Relaxed crystal structures

OsMo7Se16 (P1), relaxed in r2SCAN+rVV10:
{"group": "P1", "cell": {"a": 7.547, "b": 8.786, "c": 8.794, "alpha": 98.22, "beta": 70.57, "gamma": 70.57}, "sites": [["Os", "1a", 0.9999, 0.3579, 0.1319], ["Mo", "1a", -0.0003, 0.7575, 0.2538], ["Mo", "1a", 0.0002, 0.1235, 0.3748], ["Mo", "1a", -0.0005, 0.5022, 0.5046], ["Mo", "1a", 0, 0.876, 0.6261], ["Mo", "1a", 0.0005, 0.2491, 0.7439], ["Mo", "1a", -0.0004, 0.6277, 0.8696], ["Mo", "1a", 0.0003, -0.0027, -0.0006], ["Se", "1a", 0.2535, 0.6241, 0.3748], ["Se", "1a", 0.7493, 0.291, 0.0401], ["Se", "1a", 0.2559, 0.9965, 0.4965], ["Se", "1a", 0.7596, 0.6531, 0.1663], ["Se", "1a", 0.2554, 0.3731, 0.6241], ["Se", "1a", 0.7425, 0.0449, 0.2928], ["Se", "1a", 0.2569, 0.748, 0.7478], ["Se", "1a", 0.7458, 0.4179, 0.4221], ["Se", "1a", 0.2508, 0.1239, 0.8733], ["Se", "1a", 0.7456, 0.7937, 0.5441], ["Se", "1a", 0.2396, 0.4932, 1.0065], ["Se", "1a", 0.7447, 0.1673, 0.6671], ["Se", "1a", 0.2576, 0.8728, 0.1217], ["Se", "1a", 0.7437, 0.5428, 0.7948], ["Se", "1a", 0.2538, 0.2489, 0.253], ["Se", "1a", 0.7428, 0.9198, 0.9191]]}

OsMo7Se16 (P1), no spin, relaxed in r2SCAN+rVV10:
{"group": "P1", "cell": {"a": 7.539, "b": 8.694, "c": 8.874, "alpha": 98.88, "beta": 70.84, "gamma": 71}, "sites": [["Os", "1a", 1, 0.3684, 0.1576], ["Mo", "1a", 0, 0.7486, 0.2506], ["Mo", "1a", 0.0007, 0.1232, 0.3772], ["Mo", "1a", -0.0004, 0.4973, 0.4999], ["Mo", "1a", 0.0003, 0.8767, 0.6277], ["Mo", "1a", 0, 0.2535, 0.7382], ["Mo", "1a", 0, 0.6299, 0.8634], ["Mo", "1a", -0.0002, 1.0001, 1.0011], ["Se", "1a", 0.2526, 0.6244, 0.3742], ["Se", "1a", 0.7604, 0.3007, 0.0417], ["Se", "1a", 0.2575, 0.9953, 0.4978], ["Se", "1a", 0.7604, 0.6512, 0.1584], ["Se", "1a", 0.2552, 0.3757, 0.6211], ["Se", "1a", 0.7463, 0.0404, 0.2903], ["Se", "1a", 0.2577, 0.7525, 0.7488], ["Se", "1a", 0.7376, 0.4168, 0.4294], ["Se", "1a", 0.2388, 0.1407, 0.884], ["Se", "1a", 0.747, 0.7937, 0.5409], ["Se", "1a", 0.2396, 0.4912, 1.0008], ["Se", "1a", 0.7434, 0.1672, 0.6671], ["Se", "1a", 0.2543, 0.8705, 0.1228], ["Se", "1a", 0.7439, 0.5464, 0.7899], ["Se", "1a", 0.2627, 0.242, 0.2565], ["Se", "1a", 0.7419, 0.9248, 0.9186]]}

IrMo7Se16 (P1), relaxed in r2SCAN+rVV10:
{"group": "P1", "cell": {"a": 7.531, "b": 8.771, "c": 8.872, "alpha": 98.65, "beta": 70.67, "gamma": 70.68}, "sites": [["Ir", "1a", 0.9997, 0.3598, 0.1536], ["Mo", "1a", -0.0006, 0.7591, 0.2513], ["Mo", "1a", 0.0005, 0.121, 0.377], ["Mo", "1a", -0.0008, 0.4989, 0.5048], ["Mo", "1a", 0, 0.8763, 0.6277], ["Mo", "1a", 0.0002, 0.2524, 0.737], ["Mo", "1a", -0.0005, 0.6273, 0.8641], ["Mo", "1a", 0, -0.0048, -0.0016], ["Se", "1a", 0.2511, 0.624, 0.3741], ["Se", "1a", 0.7595, 0.2962, 0.04], ["Se", "1a", 0.2582, 0.9937, 0.4972], ["Se", "1a", 0.764, 0.6481, 0.1622], ["Se", "1a", 0.2566, 0.3739, 0.6223], ["Se", "1a", 0.7418, 0.0456, 0.2907], ["Se", "1a", 0.2586, 0.7477, 0.747], ["Se", "1a", 0.7391, 0.4166, 0.4326], ["Se", "1a", 0.2396, 0.1356, 0.8813], ["Se", "1a", 0.7474, 0.7929, 0.5411], ["Se", "1a", 0.2347, 0.491, 1.0068], ["Se", "1a", 0.7426, 0.1665, 0.6679], ["Se", "1a", 0.2584, 0.8723, 0.1201], ["Se", "1a", 0.7419, 0.5453, 0.7928], ["Se", "1a", 0.2605, 0.2432, 0.26], ["Se", "1a", 0.7407, 0.9213, 0.9183]]}

PdMo7Se16 (P1), relaxed in r2SCAN+rVV10:
{"group": "P1", "cell": {"a": 7.503, "b": 8.888, "c": 8.861, "alpha": 98.24, "beta": 69.8, "gamma": 71.32}, "sites": [["Pd", "1a", 1.0309, 0.3015, 0.1276], ["Mo", "1a", -0.0119, 0.7619, 0.2533], ["Mo", "1a", 0.0079, 0.125, 0.3816], ["Mo", "1a", 0.0013, 0.5064, 0.5117], ["Mo", "1a", -0.0009, 0.8768, 0.6229], ["Mo", "1a", 0.0033, 0.2467, 0.7382], ["Mo", "1a", -0.0148, 0.6355, 0.8785], ["Mo", "1a", 0.003, -0.0052, -0.0105], ["Se", "1a", 0.2504, 0.6292, 0.369], ["Se", "1a", 0.7598, 0.2884, 0.0355], ["Se", "1a", 0.2635, 0.9942, 0.4951], ["Se", "1a", 0.7201, 0.6984, 0.1752], ["Se", "1a", 0.2534, 0.381, 0.6319], ["Se", "1a", 0.7485, 0.0514, 0.2928], ["Se", "1a", 0.2534, 0.7453, 0.7436], ["Se", "1a", 0.7613, 0.4154, 0.4171], ["Se", "1a", 0.2675, 0.1077, 0.8522], ["Se", "1a", 0.7431, 0.7908, 0.5448], ["Se", "1a", 0.219, 0.5007, 1.0128], ["Se", "1a", 0.7427, 0.1651, 0.6683], ["Se", "1a", 0.2529, 0.8766, 0.121], ["Se", "1a", 0.7393, 0.5394, 0.7986], ["Se", "1a", 0.2685, 0.2479, 0.2632], ["Se", "1a", 0.7383, 0.9226, 0.9168]]}

AuMo7Se16 (P1), relaxed in r2SCAN+rVV10:
{"group": "P1", "cell": {"a": 7.516, "b": 8.98, "c": 8.907, "alpha": 98.36, "beta": 70.13, "gamma": 70.27}, "sites": [["Au", "1a", 1.0091, 0.3011, 0.1371], ["Mo", "1a", -0.0045, 0.7618, 0.2503], ["Mo", "1a", 0.0026, 0.1202, 0.3871], ["Mo", "1a", 0.0004, 0.5064, 0.5164], ["Mo", "1a", 0, 0.8757, 0.6218], ["Mo", "1a", 0.001, 0.2423, 0.7354], ["Mo", "1a", -0.0043, 0.6374, 0.8755], ["Mo", "1a", 0.0005, -0.0124, -0.0112], ["Se", "1a", 0.252, 0.6239, 0.3692], ["Se", "1a", 0.7489, 0.2847, 0.0306], ["Se", "1a", 0.2654, 0.9885, 0.4939], ["Se", "1a", 0.7371, 0.6898, 0.169], ["Se", "1a", 0.2543, 0.3751, 0.6336], ["Se", "1a", 0.7463, 0.0499, 0.2928], ["Se", "1a", 0.2594, 0.7443, 0.7392], ["Se", "1a", 0.7499, 0.4193, 0.432], ["Se", "1a", 0.2589, 0.1094, 0.8557], ["Se", "1a", 0.7464, 0.7911, 0.5404], ["Se", "1a", 0.2413, 0.5109, 1.0015], ["Se", "1a", 0.7367, 0.1651, 0.6708], ["Se", "1a", 0.2534, 0.8772, 0.1223], ["Se", "1a", 0.7431, 0.5422, 0.8027], ["Se", "1a", 0.2597, 0.2487, 0.2671], ["Se", "1a", 0.7375, 0.921, 0.9136]]}

OsMo7Se16 (Cm), relaxed in optB88-vdW:
{"group": "Cm", "cell": {"a": 11.725, "b": 13.211, "c": 7.64, "beta": 121.08}, "sites": [["Os", "2a", 0, 0, 0], ["Mo", "2a", 0.4717, 0, 0.9998], ["Mo", "4b", 0.2126, 0.3753, 0.9997], ["Mo", "4b", 0.2262, 0.1248, 0.0011], ["Mo", "4b", 0.4748, 0.2532, 0.9996], ["Se", "2a", 0.0618, 0, 0.7364], ["Se", "2a", 0.239, 0, 0.265], ["Se", "2a", 0.5476, 0, 0.7417], ["Se", "2a", 0.7211, 0, 0.2577], ["Se", "4b", 0.0516, 0.2481, 0.7404], ["Se", "4b", 0.2257, 0.2488, 0.2595], ["Se", "4b", 0.3047, 0.1282, 0.7445], ["Se", "4b", 0.3074, 0.3838, 0.7574], ["Se", "4b", 0.4702, 0.3836, 0.2417], ["Se", "4b", 0.4774, 0.1283, 0.2556]]}

AgMo7Se16 (Cm), relaxed in r2SCAN+rVV10:
{"group": "Cm", "cell": {"a": 11.667, "b": 13.46, "c": 7.541, "beta": 121.14}, "sites": [["Ag", "2a", 0, 0, 0], ["Mo", "2a", 0.4962, 0, 0.9979], ["Mo", "4b", 0.0009, 0.2563, 0.9986], ["Mo", "4b", 0.24, 0.3745, 0.9988], ["Mo", "4b", 0.2548, 0.1308, 0.9984], ["Se", "2a", 0.2445, 0, 0.7457], ["Se", "2a", 0.4131, 0, 0.25], ["Se", "2a", 0.7359, 0, 0.7439], ["Se", "2a", 0.9064, 0, 0.2553], ["Se", "4b", 0.0032, 0.1335, 0.743], ["Se", "4b", 0.1655, 0.378, 0.2588], ["Se", "4b", 0.1745, 0.1339, 0.2551], ["Se", "4b", 0.2496, 0.2545, 0.7444], ["Se", "4b", 0.4195, 0.2544, 0.2531], ["Se", "4b", 0.4917, 0.1224, 0.7384]]}

RuMo7Se16 (P1), relaxed in r2SCAN+rVV10:
{"group": "P1", "cell": {"a": 7.546, "b": 8.766, "c": 8.802, "alpha": 98.06, "beta": 70.47, "gamma": 70.53}, "sites": [["Ru", "1a", 1, 0.3588, 0.1302], ["Mo", "1a", -0.0004, 0.7556, 0.2541], ["Mo", "1a", 0.0001, 0.1239, 0.3758], ["Mo", "1a", -0.0005, 0.5032, 0.5055], ["Mo", "1a", 0, 0.8754, 0.6259], ["Mo", "1a", 0.0005, 0.2489, 0.7437], ["Mo", "1a", -0.0003, 0.626, 0.8705], ["Mo", "1a", 0.0003, -0.0027, -0.0013], ["Se", "1a", 0.2542, 0.624, 0.3746], ["Se", "1a", 0.7497, 0.2911, 0.04], ["Se", "1a", 0.2566, 0.996, 0.4965], ["Se", "1a", 0.758, 0.654, 0.1669], ["Se", "1a", 0.2563, 0.3725, 0.6238], ["Se", "1a", 0.7434, 0.0448, 0.2927], ["Se", "1a", 0.2566, 0.7472, 0.7479], ["Se", "1a", 0.7475, 0.4181, 0.4206], ["Se", "1a", 0.2506, 0.1239, 0.8733], ["Se", "1a", 0.7448, 0.7944, 0.5446], ["Se", "1a", 0.2412, 0.4929, 1.006], ["Se", "1a", 0.744, 0.1676, 0.6678], ["Se", "1a", 0.2566, 0.8732, 0.1222], ["Se", "1a", 0.7431, 0.543, 0.7951], ["Se", "1a", 0.2522, 0.25, 0.2526], ["Se", "1a", 0.7431, 0.9191, 0.9192]]}

WMo7Se16 (Cm), relaxed in r2SCAN+rVV10:
{"group": "Cm", "cell": {"a": 11.46, "b": 13.231, "c": 7.574, "beta": 120.3}, "sites": [["W", "2a", 0, 0, 0], ["Mo", "2a", 0.5004, 0, 0.0001], ["Mo", "4b", 0.2503, 0.1247, 0.0001], ["Mo", "4b", 0.2501, 0.3745, 0], ["Mo", "4b", 0.4997, 0.2498, 0], ["Se", "2a", 0.2494, 0, 0.7468], ["Se", "2a", 0.4184, 0, 0.2536], ["Se", "2a", 0.7491, 0, 0.7469], ["Se", "2a", 0.9179, 0, 0.2533], ["Se", "4b", 0.1678, 0.1249, 0.2534], ["Se", "4b", 0.168, 0.3749, 0.2534], ["Se", "4b", 0.2488, 0.2496, 0.7467], ["Se", "4b", 0.4178, 0.2497, 0.2536], ["Se", "4b", 0.4991, 0.1251, 0.7469], ["Se", "4b", 0.4989, 0.3751, 0.7468]]}

PtMo7Se16 (P1), relaxed in r2SCAN+rVV10:
{"group": "P1", "cell": {"a": 7.604, "b": 8.886, "c": 8.872, "alpha": 98.23, "beta": 70.75, "gamma": 69.39}, "sites": [["Pt", "1a", 0.9605, 0.3187, 0.1553], ["Mo", "1a", 0.0145, 0.7515, 0.2476], ["Mo", "1a", -0.0094, 0.1279, 0.3892], ["Mo", "1a", -0.0028, 0.5079, 0.517], ["Mo", "1a", 0.0007, 0.875, 0.6261], ["Mo", "1a", -0.006, 0.2483, 0.7417], ["Mo", "1a", 0.0174, 0.6242, 0.8696], ["Mo", "1a", -0.0054, -0.0037, -0.0045], ["Se", "1a", 0.2572, 0.6187, 0.3762], ["Se", "1a", 0.7277, 0.285, 0.033], ["Se", "1a", 0.2548, 0.9926, 0.4977], ["Se", "1a", 0.7891, 0.6369, 0.1608], ["Se", "1a", 0.2586, 0.3649, 0.6262], ["Se", "1a", 0.7464, 0.0407, 0.2928], ["Se", "1a", 0.2596, 0.75, 0.746], ["Se", "1a", 0.7279, 0.4266, 0.4511], ["Se", "1a", 0.2324, 0.1326, 0.8803], ["Se", "1a", 0.7511, 0.7954, 0.5393], ["Se", "1a", 0.2799, 0.5113, 0.9882], ["Se", "1a", 0.7361, 0.1672, 0.6738], ["Se", "1a", 0.2509, 0.8824, 0.1269], ["Se", "1a", 0.7472, 0.5496, 0.8052], ["Se", "1a", 0.2324, 0.2582, 0.261], ["Se", "1a", 0.7465, 0.9124, 0.9172]]}

RhMo7Se16 (P1), relaxed in r2SCAN+rVV10:
{"group": "P1", "cell": {"a": 7.507, "b": 8.779, "c": 8.868, "alpha": 99.06, "beta": 70.84, "gamma": 70.9}, "sites": [["Rh", "1a", 1, 0.3837, 0.1546], ["Mo", "1a", -0.0004, 0.7522, 0.2487], ["Mo", "1a", 0.0004, 0.1167, 0.3831], ["Mo", "1a", -0.0005, 0.4983, 0.5036], ["Mo", "1a", 0.0004, 0.8773, 0.6285], ["Mo", "1a", 0, 0.254, 0.741], ["Mo", "1a", 0, 0.6306, 0.8625], ["Mo", "1a", 0.0001, -0.0063, -0.0001], ["Se", "1a", 0.2519, 0.6242, 0.3737], ["Se", "1a", 0.7627, 0.2992, 0.046], ["Se", "1a", 0.2604, 0.9951, 0.5017], ["Se", "1a", 0.7562, 0.6592, 0.1588], ["Se", "1a", 0.257, 0.3748, 0.6217], ["Se", "1a", 0.7444, 0.0427, 0.2925], ["Se", "1a", 0.2611, 0.75, 0.746], ["Se", "1a", 0.7447, 0.4119, 0.4267], ["Se", "1a", 0.2362, 0.1418, 0.8898], ["Se", "1a", 0.7475, 0.7923, 0.5405], ["Se", "1a", 0.2433, 0.4975, 0.9989], ["Se", "1a", 0.7405, 0.1678, 0.6731], ["Se", "1a", 0.2557, 0.8725, 0.1242], ["Se", "1a", 0.7421, 0.5456, 0.7917], ["Se", "1a", 0.2551, 0.2431, 0.2586], ["Se", "1a", 0.7392, 0.9236, 0.9179]]}

RuMo7Se16 (P1), no spin, relaxed in r2SCAN+rVV10:
{"group": "P1", "cell": {"a": 7.528, "b": 8.693, "c": 8.878, "alpha": 98.91, "beta": 70.82, "gamma": 70.99}, "sites": [["Ru", "1a", 0, 0.3685, 0.1563], ["Mo", "1a", -0.0001, 0.7486, 0.2498], ["Mo", "1a", 0.0006, 0.1227, 0.3781], ["Mo", "1a", -0.0004, 0.4978, 0.5009], ["Mo", "1a", 0.0002, 0.8765, 0.6274], ["Mo", "1a", 0.0001, 0.2544, 0.7392], ["Mo", "1a", 0, 0.6287, 0.864], ["Mo", "1a", -0.0001, 0.0006, 0.0006], ["Se", "1a", 0.2527, 0.6242, 0.3736], ["Se", "1a", 0.7596, 0.3011, 0.0421], ["Se", "1a", 0.2578, 0.9954, 0.4986], ["Se", "1a", 0.7595, 0.6512, 0.1589], ["Se", "1a", 0.2564, 0.3755, 0.621], ["Se", "1a", 0.7461, 0.041, 0.29], ["Se", "1a", 0.2576, 0.7519, 0.7487], ["Se", "1a", 0.7403, 0.4159, 0.4281], ["Se", "1a", 0.2397, 0.1405, 0.884], ["Se", "1a", 0.7467, 0.7937, 0.5405], ["Se", "1a", 0.2403, 0.4907, 0.0009], ["Se", "1a", 0.7431, 0.1676, 0.6681], ["Se", "1a", 0.2543, 0.8711, 0.1226], ["Se", "1a", 0.7428, 0.5469, 0.7904], ["Se", "1a", 0.26, 0.2429, 0.2571], ["Se", "1a", 0.742, 0.9242, 0.9184]]}
